Relaxed structures: C2/c Pd5B2(100) on P3121 GeO2(10-10)

1 cell of Pd5B2(100) on 1 of GeO2(10-10), with [010] along [1-210]; the film is strained by +3.2% and −0.7% in the plane and −0.8% along its normal. The learned potential PET-MAD placed the film on the substrate, for up to three pairs of terminations. DFT then relaxed up to 6 Å on each side of the interface, with the rest of the substrate held and the rest of the film rigid, and the same atoms of each slab alone.

The interface (8 B, 15 Ge, 30 O and 20 Pd atoms), relaxed in r2SCAN+rVV10:
73
Lattice="4.9275 0 0 0 5.6507 0 0 0 46.08" pbc="T T F"
O 3.991 3.279 6.725
O 3.441 0.476 6.76
Ge 3.369 4.616 7.648
Ge 4.143 1.817 7.662
O 0.864 1.375 8.011
O 1.721 4.321 8.14
Ge 0.915 5.577 9.026
O 3.461 2.227 9.201
O 4.221 4.967 9.181
O 1.617 0.401 10.532
Ge 2.655 1.804 10.683
O 1.708 3.222 11.03
O 3.76 1.395 11.985
O 4.369 4.255 12.337
Ge 1.1 3.767 12.571
Ge 3.564 0 13.028
O 1.905 5.162 13.262
O 1.296 2.372 13.614
O 4.19 0.488 14.581
Ge 0.264 1.884 14.933
O 4.19 3.279 15.285
O 1.296 1.395 16.253
O 1.905 4.255 16.604
Ge 3.564 3.767 16.838
Ge 1.1 0 17.295
O 4.369 5.162 17.529
O 3.76 2.372 17.881
O 1.726 0.488 18.849
Ge 2.727 1.884 19.201
O 1.726 3.279 19.552
O 3.76 1.395 20.52
O 4.369 4.255 20.872
Ge 1.1 3.767 21.106
Ge 3.569 0 21.555
O 1.914 5.158 21.793
O 1.275 2.382 22.158
O 4.214 0.47 23.104
Ge 0.267 1.871 23.487
O 4.112 3.222 23.808
O 1.325 1.462 24.804
O 1.86 4.318 25.177
Ge 3.553 3.935 25.276
O 4.338 5.364 25.887
Ge 1.151 0.132 25.968
O 3.859 2.669 26.536
B 3.497 2.619 27.814
Pd 2.243 0.498 28.052
Pd 1.406 3.262 28.226
B 0.559 5.175 28.617
Pd 4.582 1.317 29.268
Pd 3.877 4.096 29.343
Pd 2.204 2.052 30.509
Pd 1.43 4.928 30.536
Pd 3.892 0.044 31.847
B 0.896 0.928 31.848
B 2.852 3.713 31.755
Pd 4.779 2.872 31.888
Pd 2.258 2.047 33.165
Pd 1.552 4.874 33.163
Pd 4.817 1.279 34.371
Pd 3.924 4.104 34.368
B 2.904 0.362 34.635
B 0.906 3.187 34.638
Pd 2.208 1.962 35.856
Pd 1.605 4.787 35.855
Pd 4.085 0.086 36.735
Pd 4.656 2.912 36.734
B 3.441 1.592 38.098
B 0.364 4.419 38.101
Pd 1.529 0.708 38.281
Pd 2.274 3.533 38.28
Pd 4.702 2.665 39.365
Pd 4.024 5.492 39.366

The strained slab of C2/c Pd5B2(100) alone (8 B and 20 Pd atoms), relaxed in r2SCAN+rVV10:
28
Lattice="4.9275 0 0 0 5.6507 0 0 0 25.6" pbc="T T F"
Pd 2.427 0.474 7.195
Pd 1.388 3.299 7.195
B 3.194 2.393 7.605
B 0.621 5.218 7.604
Pd 4.786 1.326 8.412
Pd 3.957 4.152 8.411
Pd 2.317 2.154 9.572
Pd 1.498 4.978 9.571
B 0.904 0.933 10.871
B 2.909 3.758 10.875
Pd 3.911 0.06 10.953
Pd 4.829 2.885 10.952
Pd 2.258 2.043 12.22
Pd 1.552 4.87 12.218
Pd 4.817 1.276 13.426
Pd 3.924 4.101 13.423
B 2.905 0.359 13.69
B 0.907 3.184 13.693
Pd 2.209 1.958 14.911
Pd 1.606 4.784 14.91
Pd 4.085 0.083 15.79
Pd 4.656 2.909 15.789
B 3.442 1.589 17.153
B 0.364 4.416 17.156
Pd 1.529 0.705 17.336
Pd 2.275 3.53 17.335
Pd 4.702 2.662 18.42
Pd 4.024 5.489 18.421

The interface (8 B, 15 Ge, 30 O and 20 Pd atoms), relaxed in r2SCAN+rVV10:
73
Lattice="4.9275 0 0 0 5.6507 0 0 0 46.08" pbc="T T F"
O 3.991 3.279 6.936
O 3.441 0.476 6.97
Ge 4.143 1.817 7.872
Ge 3.369 4.616 7.858
O 0.864 1.375 8.221
O 1.721 4.321 8.35
Ge 0.915 5.577 9.236
O 3.461 2.227 9.411
O 4.221 4.967 9.392
O 1.617 0.401 10.742
Ge 2.655 1.804 10.893
O 1.708 3.222 11.24
O 3.76 1.395 12.195
O 4.369 4.255 12.547
Ge 1.1 3.767 12.781
Ge 3.564 0 13.238
O 1.905 5.162 13.472
O 1.296 2.372 13.824
O 4.19 0.488 14.792
Ge 0.264 1.884 15.143
O 4.19 3.279 15.495
O 1.296 1.395 16.463
O 1.905 4.255 16.814
Ge 3.564 3.767 17.049
Ge 1.1 0 17.505
O 4.369 5.162 17.74
O 3.76 2.372 18.091
O 1.726 0.488 19.059
Ge 2.727 1.884 19.411
O 1.726 3.279 19.762
O 3.76 1.395 20.73
O 4.369 4.255 21.082
Ge 1.1 3.767 21.316
Ge 3.57 0.002 21.77
O 1.915 5.157 22.005
O 1.287 2.379 22.367
O 4.21 0.484 23.317
Ge 0.281 1.871 23.699
O 4.173 3.254 24.038
O 1.335 1.439 25.018
O 1.897 4.294 25.441
Ge 3.611 3.851 25.566
O 4.353 5.367 26.133
Ge 1.179 0.122 26.199
O 3.797 2.662 26.842
Pd 2.791 0.828 27.901
Pd 2.071 3.654 28.029
Pd 4.547 2.781 28.986
Pd 0.374 5.611 28.983
B 1.495 1.894 29.275
B 3.353 4.743 29.315
Pd 2.676 0.598 30.607
Pd 2.194 3.405 30.654
Pd 0.2 1.646 31.413
Pd 4.637 4.46 31.408
B 3.87 0.357 32.634
B 0.975 3.182 32.65
Pd 2.839 2.243 33.041
Pd 1.999 5.082 33.023
Pd 0.307 1.444 34.11
Pd 4.528 4.271 34.109
Pd 2.88 0.614 35.376
Pd 1.954 3.439 35.375
B 3.883 2.558 35.465
B 0.95 5.382 35.472
Pd 0.362 1.334 36.749
Pd 4.469 4.159 36.748
Pd 2.847 2.158 37.92
Pd 1.986 4.986 37.922
B 1.237 1.096 38.71
B 3.592 3.918 38.709
Pd 4.358 0.164 39.152
Pd 0.476 2.993 39.151

The strained slab of C2/c Pd5B2(100) alone (8 B and 20 Pd atoms), relaxed in r2SCAN+rVV10:
28
Lattice="4.9275 0 0 0 5.6507 0 0 0 25.6" pbc="T T F"
Pd 2.753 0.931 7.224
Pd 2.062 3.756 7.224
Pd 0.308 0.061 8.212
Pd 4.507 2.885 8.212
B 1.458 1.964 8.471
B 3.358 4.789 8.47
Pd 2.614 0.559 9.848
Pd 2.205 3.385 9.848
Pd 0.172 1.667 10.627
Pd 4.648 4.492 10.626
B 3.854 0.367 11.833
B 0.965 3.193 11.835
Pd 2.814 2.224 12.249
Pd 2.005 5.049 12.249
Pd 0.299 1.425 13.325
Pd 4.52 4.251 13.323
Pd 2.872 0.595 14.59
Pd 1.946 3.419 14.589
B 3.875 2.538 14.68
B 0.942 5.362 14.686
Pd 0.354 1.314 15.963
Pd 4.461 4.139 15.963
Pd 2.839 2.138 17.135
Pd 1.978 4.966 17.136
B 1.229 1.076 17.924
B 3.584 3.898 17.923
Pd 4.35 0.144 18.366
Pd 0.467 2.973 18.365

The interface (8 B, 15 Ge, 30 O and 20 Pd atoms), relaxed in r2SCAN+rVV10:
73
Lattice="4.9275 0 0 0 5.6507 0 0 0 46.08" pbc="T T F"
O 3.441 0.476 6.815
O 3.991 3.279 6.781
Ge 4.143 1.817 7.717
Ge 3.369 4.616 7.703
O 0.864 1.375 8.066
O 1.721 4.321 8.195
Ge 0.915 5.577 9.081
O 4.221 4.967 9.237
O 3.461 2.227 9.256
O 1.617 0.401 10.587
Ge 2.655 1.804 10.738
O 1.708 3.222 11.085
O 3.76 1.395 12.04
O 4.369 4.255 12.392
Ge 1.1 3.767 12.626
Ge 3.564 0 13.083
O 1.905 5.162 13.317
O 1.296 2.372 13.669
O 4.19 0.488 14.637
Ge 0.264 1.884 14.988
O 4.19 3.279 15.34
O 1.296 1.395 16.308
O 1.905 4.255 16.659
Ge 3.564 3.767 16.894
Ge 1.1 0 17.35
O 4.369 5.162 17.585
O 3.76 2.372 17.936
O 1.726 0.488 18.904
Ge 2.727 1.884 19.256
O 1.726 3.279 19.607
O 3.76 1.395 20.575
O 4.369 4.255 20.927
Ge 1.1 3.767 21.161
Ge 3.569 0.002 21.615
O 1.914 5.158 21.849
O 1.284 2.38 22.211
O 4.208 0.485 23.162
Ge 0.276 1.874 23.543
O 4.174 3.254 23.896
O 1.333 1.444 24.86
O 1.902 4.295 25.282
Ge 3.613 3.837 25.433
Ge 1.183 0.123 26.036
O 4.363 5.358 25.991
O 3.767 2.673 26.729
Pd 2.809 0.844 27.72
Pd 1.987 3.686 27.854
Pd 0.372 0.06 29.016
B 1.459 1.983 29.034
Pd 4.473 2.883 29.067
B 3.312 4.855 29.092
Pd 2.734 0.86 30.416
Pd 2.083 3.667 30.465
Pd 0.345 1.72 31.522
Pd 4.463 4.562 31.52
B 3.433 2.654 31.911
B 1.379 5.475 31.912
Pd 2.726 1.038 33.089
Pd 2.074 3.865 33.089
Pd 0.262 0.114 34.013
Pd 4.536 2.94 34.013
B 3.836 1.331 35.157
B 0.954 4.157 35.162
Pd 2.014 2.299 35.588
Pd 2.78 5.125 35.585
Pd 0.235 0.356 36.658
Pd 4.556 3.18 36.659
Pd 2.792 1.103 38.062
B 0.869 1.979 38.066
Pd 2.003 3.929 38.059
B 3.923 4.805 38.068
Pd 0.293 0.29 39.286
Pd 4.499 3.117 39.287

The strained slab of C2/c Pd5B2(100) alone (8 B and 20 Pd atoms), relaxed in r2SCAN+rVV10:
28
Lattice="4.9275 0 0 0 5.6507 0 0 0 25.6" pbc="T T F"
Pd 2.743 1.003 7.064
Pd 2.017 3.828 7.064
Pd 0.317 0.174 8.343
B 1.42 2.129 8.267
Pd 4.444 3 8.343
B 3.341 4.955 8.266
Pd 2.683 0.93 9.685
Pd 2.079 3.756 9.685
Pd 0.324 1.822 10.807
Pd 4.439 4.648 10.807
B 3.399 2.734 11.15
B 1.363 5.559 11.151
Pd 2.71 1.124 12.338
Pd 2.057 3.95 12.338
Pd 0.246 0.2 13.263
Pd 4.519 3.026 13.262
B 3.819 1.416 14.406
B 0.938 4.243 14.412
Pd 1.998 2.385 14.837
Pd 2.763 5.21 14.835
Pd 0.218 0.441 15.908
Pd 4.54 3.266 15.909
Pd 2.775 1.188 17.312
B 0.853 2.065 17.315
Pd 1.987 4.014 17.309
B 3.907 4.891 17.318
Pd 0.277 0.376 18.535
Pd 4.482 3.203 18.537
